Relaxed point defects in Zn2InAgTe4 (I-4)

Each is one defect in a periodic cell, named by the atoms that it adds and removes. Nearby atoms may have rearranged, and its site needn't be the most stable one. Unless it was free, the lattice is the bulk crystal's, which may come from another functional.

Te in place of one In atom (Ag6In5Te25Zn12, charge +1), loosely relaxed in r2SCAN:
48
Lattice="3.1512 -9.4537 -6.2733 3.1512 9.4537 -6.2733 9.4537 -3.1512 6.2733" pbc="T T T"
Ag 6.288 -3.166 -9.438
Te 8.117 -1.717 -7.958
Te 4.498 1.722 -7.957
Te 4.61 -4.718 -7.877
In 6.292 -6.308 -6.271
Te 6.293 -0.019 -6.309
Zn 9.497 -3.211 -6.231
Te 4.704 -8.008 -4.68
Te 7.892 -4.623 -4.674
Te 14.191 -4.596 -4.679
Te 10.993 -1.676 -4.686
Te 4.718 4.609 -4.689
Te 4.62 -1.795 -4.586
Te 7.949 1.771 -4.608
Zn 6.338 -9.435 -3.188
Ag 3.177 -6.285 -3.16
Zn 12.564 -3.163 -3.179
Ag 9.457 -6.311 -3.126
Zn 6.346 -3.185 -3.101
Ag 3.133 0.016 -3.107
Ag 9.464 0.002 -3.104
Zn 6.253 3.178 -3.089
Te 11.155 -11.04 -1.595
Te 7.754 -7.873 -1.598
Te 4.838 -4.742 -1.588
Te 11.147 -4.735 -1.602
Te 1.445 -1.56 -1.59
Te 7.758 -1.557 -1.589
Te 4.843 1.552 -1.58
Te 11.147 1.574 -1.598
Te 7.779 4.739 -1.603
In 9.459 -9.458 -0.012
Zn 6.344 -6.273 -0.032
Zn 12.568 -6.342 -0.045
In 9.453 -3.154 -0.002
In 3.154 -3.132 -0.002
Zn 6.313 0.002 0.007
Zn 12.546 0.037 0.044
In 9.449 3.143 0.011
Zn 12.592 6.305 -0.006
Te 11.038 -7.757 1.595
Te 7.862 -4.845 1.603
Te 4.763 -1.464 1.591
Te 11.034 -1.461 1.606
Te 7.859 1.455 1.602
Zn 9.458 -6.298 3.131
Ag 6.323 -3.145 3.147
Zn 9.447 0.002 3.133

Zn in place of one Te atom (Ag6In6Te23Zn13, charge -3, atomic moments summing to 0.6 μB), relaxed in r2SCAN:
48
Lattice="3.1512 -9.4537 -6.2733 3.1512 9.4537 -6.2733 9.4537 -3.1512 6.2733" pbc="T T T"
Ag 6.331 -3.085 -9.47
Ag 6.255 3.074 -9.349
Te 4.659 -4.67 -7.915
Te 8.092 -1.65 -7.839
Te 4.601 1.493 -7.838
Zn 3.225 -3.181 -6.327
In 6.375 -0.091 -6.27
Zn 3.193 3.149 -6.263
Zn 3.145 -9.081 -6.207
Zn 9.483 -3.233 -6.243
In 5.987 -6.668 -6.039
Te 7.904 -4.675 -4.773
Te 14.207 -4.569 -4.778
Te 4.719 -1.723 -4.657
Te 11.054 -1.724 -4.685
Te 7.937 1.696 -4.706
Te 4.744 4.615 -4.724
Zn 4.501 -8.213 -4.459
Ag 9.454 -6.287 -3.16
Zn 6.393 -3.246 -3.221
Zn 12.613 -3.24 -3.173
Zn 6.302 3.133 -3.169
Ag 3.163 -0.002 -3.093
Ag 9.472 -0.027 -3.136
Zn 6.117 -9.149 -3.025
Te 11.102 -11.008 -1.743
Te 4.925 -4.861 -1.696
Te 11.146 -4.76 -1.572
Te 7.737 -1.588 -1.609
Te 11.196 1.541 -1.617
Te 4.871 1.601 -1.624
Te 7.798 4.73 -1.64
Te 7.842 -7.85 -1.521
Te 1.361 -1.437 -1.544
In 3.237 -3.076 -0.088
Zn 6.242 0 -0.062
In 9.536 -9.464 0.002
Zn 6.363 -6.313 -0.017
In 9.46 -3.131 0.017
In 9.466 3.137 0.013
Te 7.824 1.438 1.536
Te 11.13 -7.742 1.622
Te 7.854 -4.843 1.605
Te 11.057 -1.417 1.602
Te 4.64 -1.246 1.626
Ag 6.194 -3.08 3.007
Zn 9.458 0.112 3.128
Zn 9.52 -6.252 3.169

In in place of one Te atom (Ag6In7Te23Zn12, charge -1), relaxed in r2SCAN:
48
Lattice="3.1512 -9.4537 -6.2733 3.1512 9.4537 -6.2733 9.4537 -3.1512 6.2733" pbc="T T T"
Ag 6.34 -3.098 -9.507
Ag 6.225 3.238 -9.159
Zn 9.302 0.179 -9.116
Te 4.653 -4.649 -7.952
Te 4.622 1.476 -7.863
Te 8.034 -1.7 -7.791
Zn 3.238 -3.152 -6.335
Zn 3.176 3.132 -6.298
Zn 9.524 -3.222 -6.218
In 6.365 -0.067 -6.245
In 6.11 -6.414 -6.133
Te 14.157 -4.644 -4.792
Te 7.932 -4.629 -4.713
Te 4.72 -1.702 -4.654
Te 11.06 -1.704 -4.666
Te 7.926 1.699 -4.691
Te 4.748 4.604 -4.739
In 4.594 -8.206 -4.569
Ag 9.469 -6.295 -3.155
Zn 6.398 -3.163 -3.204
Zn 12.617 -3.244 -3.191
Zn 6.309 3.143 -3.155
Ag 3.171 0.02 -3.115
Ag 9.457 -0.024 -3.131
Te 11.081 -11.039 -1.759
Te 4.947 -4.728 -1.582
Te 11.152 -4.749 -1.584
Te 1.422 -1.529 -1.613
Te 7.735 -1.549 -1.581
Te 11.181 1.539 -1.627
Te 4.832 1.633 -1.614
Te 7.792 4.746 -1.65
Te 7.873 -7.859 -1.5
In 3.154 -3.114 -0.057
Zn 12.526 -12.46 -0.038
In 9.555 -9.503 0.018
Zn 6.386 -6.312 0.033
In 9.473 -3.124 -0.018
Zn 6.206 0.022 -0.047
In 9.417 3.101 -0.032
Te 7.814 1.425 1.548
Te 11.166 -7.786 1.589
Te 7.901 -4.817 1.616
Te 11.056 -1.431 1.585
Te 4.531 -1.286 1.582
Ag 6.164 -3.076 2.955
Zn 9.517 -6.32 3.125
Zn 9.46 0.078 3.121
